Relaxed structures from a DFT study of interstitial He at the I1 stacking fault on (0001) in ZnO (P63mc)

They can include metastable forms and reference structures, such as a clean host or a free molecule. Learned potentials proposed many of the starting structures, and made any amorphous part.

A guest at one site (HeO108Zn108), relaxed in r2SCAN:
217
Lattice="9.7068 -5.6042 0 0 11.2085 0 -1.6178 0.934 23.4646" pbc="T T T"
O 4.854 -2.801 1.971
O 8.088 -2.803 1.97
O 3.235 -0.001 1.971
O 6.47 0.001 1.971
O 1.618 2.801 1.971
O 4.854 2.802 1.969
O 8.088 2.803 1.971
O -0.001 5.605 1.971
O 3.236 5.605 1.971
O 6.472 5.605 1.971
O 1.618 8.408 1.97
O 0 11.207 1.971
Zn 6.471 -3.736 2.6
Zn 1.618 -0.934 2.6
Zn 4.853 -0.934 2.6
Zn 8.087 -0.935 2.596
Zn -0.002 1.867 2.596
Zn 3.237 1.867 2.597
Zn 6.471 1.868 2.6
Zn 1.618 4.67 2.596
Zn 4.855 4.669 2.596
Zn 8.089 4.67 2.6
Zn 0 7.474 2.596
Zn 3.236 7.474 2.596
O 6.47 -3.737 4.577
O 1.618 -0.933 4.577
O 4.853 -0.934 4.577
O 8.085 -0.936 4.572
O -0.004 1.866 4.572
O 3.239 1.866 4.573
O 6.472 1.868 4.577
O 1.618 4.67 4.574
O 4.857 4.668 4.572
O 8.089 4.67 4.577
O 0 7.477 4.572
O 3.236 7.477 4.572
Zn 4.853 -2.801 5.205
Zn 8.088 -2.802 5.204
Zn 0 0 5.205
Zn 3.236 0 5.206
Zn 6.471 0 5.205
Zn 1.618 2.797 5.191
Zn 4.854 2.802 5.205
Zn 8.089 2.803 5.205
Zn -0.004 5.607 5.191
Zn 3.24 5.607 5.191
Zn 6.472 5.604 5.205
Zn 1.618 8.407 5.204
O 4.854 -2.801 7.182
O 8.089 -2.802 7.182
O 0 -0.001 7.182
O 3.236 -0.001 7.183
O 6.47 0.001 7.182
O 1.618 2.791 7.165
O 4.854 2.802 7.183
O 8.088 2.803 7.182
O -0.01 5.61 7.165
O 3.246 5.61 7.165
O 6.472 5.605 7.182
O 1.618 8.407 7.182
Zn 6.471 -3.736 7.811
Zn 1.618 -0.933 7.811
Zn 4.854 -0.934 7.811
Zn 8.089 -0.933 7.807
Zn 0 1.868 7.807
Zn 3.235 1.868 7.808
Zn 6.472 1.868 7.811
Zn 1.618 4.67 7.761
Zn 4.853 4.671 7.808
Zn 8.089 4.67 7.811
Zn 0 7.472 7.807
Zn 3.236 7.472 7.807
O 1.618 4.671 9.71
O 6.47 -3.737 9.789
O 1.618 -0.932 9.789
O 4.854 -0.934 9.788
O 8.085 -0.935 9.787
O -0.003 1.866 9.787
O 3.24 1.866 9.788
O 6.473 1.868 9.789
O 4.858 4.669 9.788
O 8.089 4.671 9.787
O 0 7.477 9.787
O 3.237 7.478 9.788
Zn 4.856 -2.799 10.423
Zn 8.087 -2.803 10.418
Zn 3.237 -0.003 10.423
Zn 6.468 0.001 10.423
Zn 1.618 2.786 10.407
Zn 4.857 2.801 10.419
Zn 8.087 2.805 10.423
Zn -0.014 5.613 10.407
Zn 3.251 5.613 10.407
Zn 6.475 5.605 10.423
Zn 1.618 8.41 10.419
Zn -0.001 11.206 10.423
He 1.619 4.671 11.759
O 4.868 -2.789 12.404
O 8.088 -2.803 12.402
O 3.24 -0.018 12.404
O 6.454 0.006 12.404
O 1.618 2.732 12.431
O 4.856 2.802 12.402
O 8.076 2.815 12.404
O -0.06 5.64 12.431
O 3.297 5.64 12.431
O 6.49 5.61 12.404
O 1.618 8.409 12.402
O -0.003 11.19 12.404
Zn 8.104 -4.67 13.038
Zn 6.478 -1.855 13.038
Zn 4.84 0.934 13.038
Zn 6.465 3.749 13.038
Zn -0.007 9.329 13.038
Zn 3.244 9.329 13.038
Zn 1.619 0.89 13.051
Zn 8.052 0.956 13.051
Zn -0.015 3.727 13.051
Zn 3.252 3.727 13.051
Zn 1.618 6.557 13.051
Zn 4.892 6.561 13.052
O 8.095 -4.669 15.016
O 6.475 -1.864 15.016
O 1.618 0.921 15.03
O 4.849 0.936 15.016
O 8.078 0.941 15.03
O 0.001 3.737 15.02
O 3.235 3.737 15.02
O 6.468 3.74 15.016
O 1.618 6.538 15.02
O 4.865 6.545 15.03
O -0.001 9.335 15.016
O 3.237 9.335 15.016
Zn 8.088 -2.802 15.649
Zn 1.618 2.794 15.64
Zn 4.855 2.802 15.648
Zn -0.007 5.609 15.64
Zn 3.243 5.609 15.64
Zn 1.618 8.408 15.649
Zn 4.859 -2.796 15.651
Zn 3.238 -0.007 15.65
Zn 6.465 0.002 15.651
Zn 8.085 2.808 15.651
Zn 6.479 5.606 15.651
Zn -0.002 11.202 15.651
O 4.855 -2.8 17.627
O 8.089 -2.802 17.624
O 3.237 -0.002 17.626
O 6.469 0 17.627
O 1.618 2.801 17.619
O 4.854 2.802 17.624
O 8.088 2.804 17.627
O -0.001 5.605 17.619
O 3.237 5.605 17.619
O 6.474 5.604 17.626
O 1.618 8.407 17.624
O -0.001 11.207 17.627
Zn 1.618 0.934 18.249
Zn 8.089 0.934 18.249
Zn 0.002 3.737 18.247
Zn 3.234 3.737 18.247
Zn 1.618 6.537 18.248
Zn 4.854 6.539 18.249
Zn 8.091 -4.669 18.254
Zn 3.236 -1.869 18.254
Zn 6.473 -1.867 18.255
Zn 4.853 0.935 18.254
Zn 6.47 3.737 18.254
Zn 0.001 9.339 18.254
O 8.089 -4.669 20.23
O 3.235 -1.869 20.23
O 6.472 -1.868 20.23
O 1.618 0.934 20.226
O 4.853 0.935 20.23
O 8.089 0.934 20.227
O 0.001 3.737 20.225
O 3.235 3.737 20.224
O 6.471 3.737 20.23
O 1.618 6.538 20.225
O 4.853 6.538 20.226
O 0 9.34 20.23
Zn 4.854 -2.803 20.855
Zn 8.091 -2.801 20.856
Zn 0.001 0 20.855
Zn 3.235 0 20.855
Zn 6.472 0.001 20.856
Zn 1.618 2.802 20.853
Zn 4.852 2.803 20.855
Zn 8.089 2.802 20.856
Zn 0 5.604 20.854
Zn 3.236 5.604 20.853
Zn 6.471 5.605 20.855
Zn 1.618 8.405 20.856
O 4.853 -2.802 22.831
O 8.09 -2.802 22.832
O 0 0.001 22.831
O 3.235 0 22.831
O 6.471 0.001 22.832
O 1.618 2.802 22.83
O 4.853 2.802 22.831
O 8.089 2.802 22.832
O 0 5.604 22.831
O 3.236 5.604 22.83
O 6.471 5.605 22.832
O 1.618 8.406 22.832
Zn 3.236 -1.868 23.459
Zn 6.471 -1.868 23.458
Zn -1.618 0.934 23.459
Zn 1.618 0.934 23.459
Zn 4.853 0.935 23.459
Zn 0.001 3.736 23.459
Zn 3.236 3.736 23.458
Zn 6.471 3.737 23.459
Zn -1.618 6.538 23.459
Zn 1.618 6.538 23.459
Zn 4.854 6.538 23.459
Zn 0 9.341 23.458

A guest at one site (HeO108Zn108), relaxed in r2SCAN:
217
Lattice="9.7068 -5.6042 0 0 11.2085 0 -1.6178 0.934 23.4646" pbc="T T T"
O 4.855 -2.801 1.973
O 8.09 -2.801 1.973
O 0.001 0.001 1.972
O 3.237 0.001 1.972
O 6.472 0.001 1.973
O 1.619 2.803 1.972
O 4.854 2.803 1.974
O 8.09 2.803 1.973
O 0.001 5.605 1.973
O 3.237 5.605 1.973
O 6.472 5.605 1.973
O 1.619 8.408 1.974
Zn 6.472 -3.736 2.601
Zn 1.619 -0.933 2.601
Zn 4.854 -0.933 2.602
Zn 8.09 -0.933 2.601
Zn 0.001 1.869 2.6
Zn 3.236 1.869 2.601
Zn 6.472 1.869 2.6
Zn 1.619 4.671 2.601
Zn 4.854 4.671 2.601
Zn 8.09 4.671 2.601
Zn 0.001 7.473 2.601
Zn 3.237 7.473 2.6
O 6.473 -3.736 4.578
O 1.619 -0.932 4.578
O 4.855 -0.933 4.579
O 8.091 -0.933 4.578
O 0.001 1.869 4.577
O 3.236 1.868 4.578
O 6.472 1.869 4.577
O 1.618 4.671 4.578
O 4.854 4.671 4.579
O 8.09 4.672 4.578
O 0.001 7.474 4.579
O 3.237 7.473 4.577
Zn 4.855 -2.802 5.205
Zn 8.091 -2.801 5.205
Zn 0.001 0.001 5.205
Zn 3.237 0.001 5.207
Zn 6.473 0.001 5.205
Zn 1.619 2.803 5.206
Zn 4.854 2.802 5.205
Zn 8.089 2.804 5.205
Zn 0.001 5.605 5.207
Zn 3.236 5.606 5.205
Zn 6.472 5.605 5.207
Zn 1.62 8.408 5.205
O 4.855 -2.804 7.182
O 8.091 -2.802 7.182
O 0.001 0.002 7.182
O 3.238 0 7.185
O 6.474 0.002 7.182
O 1.618 2.803 7.182
O 4.854 2.801 7.182
O 8.088 2.804 7.182
O 0.001 5.607 7.184
O 3.234 5.606 7.182
O 6.471 5.604 7.185
O 1.621 8.409 7.182
Zn 6.474 -3.735 7.811
Zn 1.618 -0.932 7.811
Zn 4.858 -0.935 7.807
Zn 8.091 -0.935 7.811
Zn 0.001 1.869 7.814
Zn 3.235 1.869 7.811
Zn 6.472 1.869 7.813
Zn 1.618 4.67 7.811
Zn 4.851 4.669 7.807
Zn 8.091 4.672 7.811
Zn 0.001 7.477 7.807
Zn 3.237 7.473 7.813
O 6.475 -3.737 9.788
O 1.619 -0.93 9.788
O 4.865 -0.939 9.784
O 8.093 -0.934 9.788
O 0.001 1.869 9.789
O 3.234 1.867 9.789
O 6.472 1.869 9.791
O 1.616 4.67 9.788
O 4.845 4.666 9.784
O 8.09 4.675 9.788
O 0.001 7.485 9.784
O 3.237 7.473 9.791
Zn 4.858 -2.805 10.42
Zn 8.092 -2.802 10.427
Zn 0.001 0.003 10.427
Zn 3.247 -0.005 10.4
Zn 6.477 0 10.42
Zn 1.617 2.802 10.428
Zn 4.851 2.8 10.42
Zn 8.089 2.808 10.42
Zn 0.001 5.616 10.401
Zn 3.232 5.604 10.42
Zn 6.463 5.6 10.4
Zn 1.62 8.412 10.42
O 8.095 -2.804 12.407
O 0.001 0.007 12.407
O 3.275 -0.021 12.385
O 6.485 -0.002 12.402
O 1.614 2.8 12.407
O 4.846 2.794 12.402
O 8.087 2.815 12.402
O 0.001 5.649 12.385
O 3.225 5.602 12.402
O 6.435 5.584 12.385
O 1.623 8.419 12.402
O 4.863 8.398 12.402
Zn 6.48 -1.871 13.032
Zn 1.682 0.899 13.007
Zn 4.873 0.93 13.039
Zn 8.085 0.953 13.039
Zn 3.229 3.733 13.032
Zn 6.46 3.724 13.039
Zn 0.001 3.81 13.008
Zn 4.837 6.535 13.039
Zn 8.027 6.503 13.007
Zn 1.624 6.557 13.039
Zn 3.25 9.328 13.038
Zn 0.001 9.35 13.032
He 0.001 1.869 13.917
O 3.246 -1.873 15.013
O 6.474 -1.868 15.012
O 1.655 0.915 15.019
O 4.865 0.93 15.013
O 8.089 0.947 15.013
O 3.236 3.737 15.012
O 6.463 3.731 15.013
O 0.001 3.778 15.02
O 4.844 6.534 15.013
O 8.055 6.519 15.02
O 1.62 6.551 15.013
O 0.001 9.343 15.011
Zn 8.09 -2.801 15.64
Zn 0.001 0.001 15.64
Zn 6.482 -0.001 15.644
Zn 1.619 2.803 15.64
Zn 4.848 2.796 15.644
Zn 8.088 2.813 15.644
Zn 3.228 5.603 15.644
Zn 1.622 8.417 15.644
Zn 4.862 8.401 15.644
Zn 3.256 -0.01 15.656
Zn 0.001 5.627 15.656
Zn 6.454 5.595 15.656
O 4.857 -2.803 17.622
O 8.092 -2.802 17.617
O 0.001 0.003 17.616
O 3.244 -0.003 17.632
O 6.476 0 17.622
O 1.618 2.802 17.616
O 4.852 2.801 17.622
O 8.089 2.807 17.622
O 0.002 5.614 17.632
O 3.234 5.605 17.622
O 6.466 5.602 17.632
O 1.62 8.411 17.622
Zn 8.088 -4.67 18.245
Zn 6.475 -1.868 18.249
Zn 1.622 0.934 18.245
Zn 0.002 3.74 18.245
Zn 3.235 3.736 18.249
Zn 0.002 9.344 18.249
Zn 3.241 -1.871 18.254
Zn 4.86 0.934 18.254
Zn 8.089 0.94 18.254
Zn 6.469 3.734 18.254
Zn 1.621 6.545 18.254
Zn 4.85 6.539 18.254
O 8.09 -4.669 20.224
O 3.238 -1.868 20.231
O 6.473 -1.867 20.227
O 1.619 0.935 20.223
O 4.856 0.935 20.231
O 8.09 0.936 20.231
O 0.001 3.737 20.224
O 3.236 3.737 20.226
O 6.472 3.736 20.231
O 1.62 6.541 20.231
O 4.853 6.539 20.231
O 0.001 9.342 20.226
Zn 4.856 -2.801 20.858
Zn 8.092 -2.802 20.853
Zn 0.001 0.003 20.853
Zn 3.236 0.001 20.854
Zn 6.473 0 20.858
Zn 1.618 2.802 20.853
Zn 4.853 2.803 20.858
Zn 8.091 2.805 20.857
Zn 0.001 5.605 20.854
Zn 3.236 5.604 20.857
Zn 6.473 5.606 20.854
Zn 1.618 8.409 20.858
O 4.855 -2.801 22.834
O 8.091 -2.801 22.831
O 0.001 0.001 22.831
O 3.237 0.001 22.832
O 6.473 0.001 22.834
O 1.619 2.803 22.831
O 4.854 2.803 22.834
O 8.091 2.804 22.834
O 0.001 5.605 22.832
O 3.237 5.605 22.834
O 6.473 5.605 22.832
O 1.619 8.408 22.834
Zn 3.237 -1.866 23.461
Zn 6.474 -1.868 23.461
Zn -1.616 0.935 23.459
Zn 1.619 0.935 23.46
Zn 4.854 0.935 23.461
Zn 0.001 3.737 23.459
Zn 3.236 3.737 23.461
Zn 6.472 3.738 23.461
Zn -1.616 6.539 23.46
Zn 1.619 6.539 23.461
Zn 4.855 6.539 23.461
Zn 0.001 9.343 23.461

A guest at one site (HeO108Zn108), relaxed in r2SCAN:
217
Lattice="9.7068 -5.6042 0 0 11.2085 0 -1.6178 0.934 23.4646" pbc="T T T"
Zn 4.858 -2.784 -0.001
Zn 8.071 -2.807 -0.001
Zn 6.484 -0.013 -0.001
Zn 8.107 2.798 -0.001
Zn 9.694 5.591 -0.001
Zn 1.613 8.425 -0.001
He 3.235 3.737 0.88
O 4.854 -2.79 1.973
O 8.078 -2.807 1.973
O 3.235 0.001 1.972
O 6.481 -0.007 1.973
O 1.582 2.782 1.981
O 4.889 2.782 1.981
O 8.099 2.797 1.973
O 0.001 5.604 1.973
O 3.235 5.646 1.981
O 6.47 5.604 1.972
O 1.616 8.418 1.973
O -0.01 11.202 1.973
Zn 1.615 -0.924 2.605
Zn 4.856 -0.924 2.605
Zn 8.096 -0.941 2.605
Zn -0.019 1.857 2.617
Zn 3.235 1.868 2.601
Zn 6.49 1.857 2.616
Zn 1.618 4.67 2.601
Zn 4.853 4.67 2.6
Zn 8.082 4.663 2.605
Zn 0.009 7.471 2.605
Zn 3.235 7.494 2.617
Zn 6.461 7.47 2.605
O 1.617 -0.93 4.582
O 4.854 -0.93 4.582
O 8.092 -0.937 4.582
O -0.008 1.864 4.593
O 3.235 1.87 4.578
O 6.478 1.864 4.593
O 1.619 4.67 4.578
O 4.852 4.669 4.577
O 8.086 4.668 4.582
O 0.004 7.472 4.582
O 3.235 7.481 4.593
O 6.467 7.472 4.582
Zn 4.855 -2.797 5.215
Zn 8.084 -2.803 5.215
Zn 3.235 0.003 5.21
Zn 6.475 -0.004 5.215
Zn 1.615 2.801 5.205
Zn 4.856 2.801 5.205
Zn 8.094 2.801 5.215
Zn 0.002 5.603 5.21
Zn 3.236 5.607 5.205
Zn 6.469 5.603 5.21
Zn 1.616 8.412 5.215
Zn -0.004 11.205 5.215
O 4.854 -2.801 7.191
O 8.087 -2.802 7.192
O 3.235 0.001 7.187
O 6.472 -0.001 7.191
O 1.617 2.802 7.184
O 4.853 2.802 7.184
O 8.09 2.802 7.191
O 0 5.604 7.187
O 3.235 5.605 7.184
O 6.47 5.604 7.187
O 1.617 8.408 7.191
O -0.001 11.207 7.192
Zn 1.618 -0.933 7.818
Zn 4.852 -0.933 7.818
Zn 8.09 -0.934 7.819
Zn 0 1.868 7.815
Zn 3.235 1.87 7.814
Zn 6.47 1.869 7.815
Zn 1.619 4.67 7.813
Zn 4.852 4.67 7.814
Zn 8.087 4.67 7.818
Zn 0 7.471 7.818
Zn 3.235 7.472 7.815
Zn 6.47 7.471 7.818
O 6.471 -3.736 9.795
O 1.618 -0.933 9.795
O 4.853 -0.933 9.795
O 8.09 -0.934 9.795
O 0 1.868 9.792
O 3.236 1.869 9.791
O 6.471 1.869 9.792
O 1.618 4.67 9.791
O 4.853 4.67 9.791
O 8.088 4.671 9.795
O 0 7.472 9.795
O 3.236 7.472 9.792
Zn 4.853 -2.802 10.423
Zn 8.089 -2.802 10.423
Zn 0 0.001 10.423
Zn 3.236 0.002 10.423
Zn 6.471 0.001 10.423
Zn 1.618 2.803 10.421
Zn 4.853 2.803 10.422
Zn 8.089 2.802 10.423
Zn 0.001 5.604 10.423
Zn 3.236 5.604 10.422
Zn 6.47 5.604 10.423
Zn 1.618 8.407 10.423
O 4.853 -2.802 12.405
O 8.089 -2.802 12.405
O 0 0 12.405
O 3.236 0.001 12.405
O 6.471 0 12.405
O 1.618 2.803 12.404
O 4.853 2.803 12.404
O 8.089 2.802 12.405
O 0.001 5.604 12.405
O 3.235 5.604 12.404
O 6.471 5.604 12.405
O 1.618 8.406 12.405
Zn 8.089 -4.67 13.033
Zn 3.235 -1.867 13.033
Zn 6.471 -1.868 13.033
Zn 1.618 0.935 13.033
Zn 4.854 0.935 13.033
Zn 8.09 0.934 13.033
Zn 0 3.736 13.034
Zn 3.235 3.737 13.034
Zn 6.471 3.736 13.033
Zn 1.618 6.538 13.034
Zn 4.852 6.538 13.033
Zn 0 9.341 13.033
O 8.089 -4.669 15.011
O 3.235 -1.867 15.011
O 6.472 -1.868 15.01
O 1.618 0.936 15.01
O 4.854 0.935 15.011
O 8.091 0.933 15.01
O 0 3.737 15.012
O 3.235 3.737 15.011
O 6.471 3.736 15.01
O 1.618 6.538 15.012
O 4.852 6.538 15.01
O 0.001 9.341 15.01
Zn 4.853 -2.803 15.636
Zn 8.09 -2.801 15.64
Zn 0.001 0.001 15.636
Zn 3.235 0.001 15.636
Zn 6.472 0 15.636
Zn 1.618 2.803 15.641
Zn 4.853 2.803 15.64
Zn 8.089 2.802 15.636
Zn 0.001 5.604 15.641
Zn 3.235 5.604 15.641
Zn 6.47 5.605 15.636
Zn 1.618 8.406 15.64
O 8.09 -2.801 17.617
O 0.001 0.002 17.613
O 3.235 0.002 17.613
O 6.473 0.001 17.613
O 1.618 2.804 17.618
O 4.853 2.803 17.618
O 8.09 2.801 17.613
O 0.002 5.604 17.618
O 3.235 5.604 17.618
O 6.47 5.605 17.613
O 1.618 8.406 17.618
O 4.853 8.405 17.613
Zn 3.237 -1.866 18.239
Zn 6.469 -1.867 18.239
Zn 1.618 0.936 18.245
Zn 4.855 0.933 18.239
Zn 8.09 0.934 18.245
Zn 0.001 3.737 18.249
Zn 3.235 3.737 18.249
Zn 6.474 3.737 18.239
Zn 1.618 6.538 18.249
Zn 4.853 6.538 18.245
Zn 8.089 6.537 18.239
Zn -0.001 9.343 18.239
O 3.239 -1.862 20.216
O 6.465 -1.868 20.216
O 1.618 0.937 20.222
O 4.857 0.929 20.216
O 8.091 0.933 20.222
O -0.002 3.735 20.228
O 3.238 3.735 20.228
O 6.478 3.736 20.216
O 1.618 6.542 20.228
O 4.852 6.537 20.222
O 8.086 6.534 20.216
O -0.003 9.347 20.216
Zn 8.08 -2.807 20.832
Zn 0 0.004 20.85
Zn 3.237 0.004 20.85
Zn 6.474 -0.002 20.85
Zn 4.863 2.797 20.832
Zn 8.093 2.801 20.85
Zn 6.469 5.602 20.85
Zn 1.618 8.418 20.832
Zn 4.85 8.405 20.85
Zn 1.618 2.803 20.861
Zn 0.001 5.604 20.861
Zn 3.235 5.604 20.861
O 8.051 -2.824 22.811
O -0.004 0.012 22.827
O 3.239 0.012 22.827
O 6.48 -0.009 22.827
O 1.618 2.809 22.836
O 4.891 2.781 22.811
O 8.101 2.8 22.827
O 0.005 5.602 22.836
O 3.23 5.602 22.836
O 6.463 5.595 22.827
O 4.841 8.404 22.827
O 1.618 8.45 22.811
Zn -0.063 3.701 23.434
Zn 3.298 3.7 23.434
Zn 1.618 6.611 23.434
Zn 1.618 0.943 23.457
Zn -1.611 6.535 23.458
Zn 4.846 6.535 23.457

A guest at one site (HeO108Zn108), relaxed in r2SCAN:
217
Lattice="9.7068 -5.6042 0 0 11.2085 0 -1.6178 0.934 23.4646" pbc="T T T"
Zn 8.096 -2.795 -0.002
Zn 0.01 0.002 -0.002
Zn 3.236 -0.022 0.01
Zn 6.462 0.002 -0.002
Zn 9.688 0.011 0.01
Zn 8.083 2.809 -0.002
Zn 6.49 5.615 0.01
Zn 1.615 8.397 -0.002
Zn 4.857 8.397 -0.002
O 8.091 -2.799 1.975
O 0.003 0.001 1.976
O 3.235 -0.008 1.986
O 6.467 0.001 1.975
O 1.619 2.803 1.97
O 4.851 2.803 1.97
O 8.086 2.805 1.975
O -0.007 5.608 1.986
O 3.235 5.602 1.97
O 6.478 5.608 1.986
O 1.616 8.403 1.976
O 4.854 8.403 1.975
Zn 6.474 -3.733 2.608
Zn 4.855 -0.939 2.608
Zn 8.084 -0.933 2.608
Zn 0.002 1.869 2.603
Zn 3.235 1.865 2.599
Zn 6.468 1.869 2.603
Zn 1.615 4.671 2.599
Zn 4.856 4.672 2.599
Zn 8.094 4.671 2.608
Zn -0.004 7.476 2.608
Zn 3.235 7.469 2.603
Zn 1.616 10.269 2.608
O 6.472 -3.735 4.585
O 4.854 -0.936 4.584
O 8.087 -0.934 4.584
O 0 1.868 4.58
O 3.236 1.868 4.577
O 6.47 1.868 4.58
O 1.618 4.67 4.577
O 4.854 4.67 4.577
O 8.09 4.67 4.584
O -0.001 7.473 4.584
O 3.236 7.471 4.58
O 1.617 10.273 4.584
Zn 8.09 -2.802 5.211
Zn 0.001 0.001 5.211
Zn 3.236 0 5.208
Zn 6.47 0.001 5.211
Zn 1.619 2.803 5.207
Zn 4.852 2.803 5.207
Zn 8.087 2.802 5.211
Zn 0.001 5.604 5.208
Zn 3.235 5.603 5.207
Zn 6.471 5.604 5.208
Zn 1.618 8.405 5.211
Zn 4.853 8.405 5.211
O 4.853 -2.803 7.188
O 8.09 -2.802 7.188
O 0 0 7.188
O 3.236 0 7.186
O 6.471 0 7.188
O 1.618 2.802 7.184
O 4.853 2.802 7.184
O 8.088 2.802 7.188
O 0 5.604 7.185
O 3.235 5.603 7.184
O 6.471 5.604 7.186
O 1.618 8.405 7.188
Zn 6.471 -3.737 7.814
Zn 1.618 -0.934 7.814
Zn 4.853 -0.934 7.814
Zn 8.089 -0.933 7.814
Zn 0.001 1.869 7.815
Zn 3.235 1.868 7.813
Zn 6.47 1.869 7.815
Zn 1.618 4.67 7.814
Zn 4.853 4.67 7.813
Zn 8.089 4.67 7.814
Zn -0.001 7.471 7.814
Zn 3.235 7.471 7.815
O 6.472 -3.736 9.791
O 1.618 -0.935 9.791
O 4.853 -0.934 9.792
O 8.089 -0.933 9.791
O 0.001 1.868 9.792
O 3.235 1.868 9.79
O 6.47 1.869 9.792
O 1.618 4.67 9.791
O 4.853 4.671 9.79
O 8.089 4.67 9.791
O 0 7.472 9.791
O 3.236 7.471 9.792
Zn 4.854 -2.802 10.42
Zn 8.09 -2.802 10.419
Zn 0.001 0 10.42
Zn 3.235 0 10.42
Zn 6.471 0 10.42
Zn 1.618 2.803 10.422
Zn 4.852 2.803 10.42
Zn 8.089 2.802 10.42
Zn 0 5.604 10.421
Zn 3.236 5.604 10.422
Zn 6.471 5.604 10.42
Zn 1.618 8.406 10.419
O 4.854 -2.802 12.403
O 8.091 -2.801 12.402
O 0.001 0 12.403
O 3.235 0 12.403
O 6.472 0.001 12.403
O 1.618 2.803 12.404
O 4.852 2.803 12.402
O 8.089 2.802 12.403
O 0 5.604 12.404
O 3.235 5.604 12.404
O 6.471 5.605 12.403
O 1.618 8.405 12.402
Zn 8.089 -4.669 13.029
Zn 3.235 -1.869 13.029
Zn 6.472 -1.868 13.029
Zn 1.618 0.935 13.033
Zn 4.853 0.935 13.029
Zn 8.09 0.934 13.032
Zn 0.001 3.737 13.034
Zn 3.235 3.737 13.035
Zn 6.47 3.736 13.029
Zn 1.618 6.538 13.034
Zn 4.853 6.538 13.032
Zn 0.001 9.34 13.029
O 8.09 -4.668 15.006
O 6.473 -1.868 15.006
O 1.618 0.935 15.011
O 4.853 0.936 15.006
O 8.09 0.934 15.011
O 0.001 3.737 15.011
O 3.234 3.737 15.012
O 6.469 3.736 15.006
O 1.618 6.537 15.011
O 4.853 6.538 15.01
O 0.001 9.339 15.006
O 3.234 9.339 15.006
Zn 4.854 -2.8 15.632
Zn 8.09 -2.801 15.638
Zn 3.237 -0.001 15.632
Zn 6.469 0 15.632
Zn 1.618 2.803 15.642
Zn 4.853 2.803 15.639
Zn 8.088 2.805 15.632
Zn 0.001 5.604 15.642
Zn 3.235 5.604 15.642
Zn 6.473 5.604 15.632
Zn 1.618 8.406 15.638
Zn -0.001 11.207 15.632
O 4.857 -2.796 17.609
O 8.091 -2.801 17.615
O 3.239 -0.005 17.609
O 6.465 0.001 17.609
O 1.618 2.8 17.621
O 4.852 2.804 17.615
O 8.086 2.808 17.609
O -0.002 5.606 17.621
O 3.239 5.607 17.62
O 6.478 5.605 17.609
O 1.618 8.405 17.615
O -0.003 11.203 17.609
Zn 8.093 -4.668 18.243
Zn 6.474 -1.865 18.243
Zn 1.618 0.924 18.225
Zn 4.85 0.936 18.243
Zn 8.08 0.94 18.225
Zn 6.469 3.739 18.243
Zn 4.863 6.544 18.225
Zn -0.001 9.337 18.243
Zn 3.237 9.337 18.243
Zn 0.001 3.737 18.254
Zn 3.235 3.737 18.254
Zn 1.618 6.538 18.254
O 8.102 -4.667 20.22
O 6.48 -1.858 20.22
O 1.618 0.89 20.204
O 4.841 0.937 20.22
O 8.051 0.956 20.204
O 0.005 3.739 20.228
O 3.231 3.74 20.228
O 6.463 3.746 20.221
O 1.618 6.533 20.228
O 4.892 6.56 20.204
O -0.003 9.329 20.22
O 3.24 9.328 20.22
Zn 1.618 2.73 20.826
Zn -0.062 5.641 20.826
Zn 3.299 5.641 20.826
Zn 4.867 -2.789 20.856
Zn 8.096 -2.798 20.851
Zn 3.241 -0.018 20.857
Zn 6.454 0.005 20.857
Zn 4.846 2.806 20.85
Zn 8.076 2.816 20.857
Zn 6.489 5.609 20.857
Zn 1.618 8.398 20.851
Zn -0.005 11.191 20.857
He 1.618 4.67 21.737
O 4.863 -2.796 22.831
O 8.09 -2.801 22.83
O 3.237 -0.012 22.831
O 6.461 0.005 22.831
O 1.618 2.761 22.839
O 4.853 2.803 22.829
O 8.08 2.809 22.831
O -0.035 5.625 22.839
O 3.272 5.625 22.839
O 6.482 5.609 22.831
O 1.618 8.405 22.83
O -0.001 11.197 22.831
Zn 0 3.736 23.458
Zn 3.236 3.736 23.458
Zn 1.618 6.538 23.458
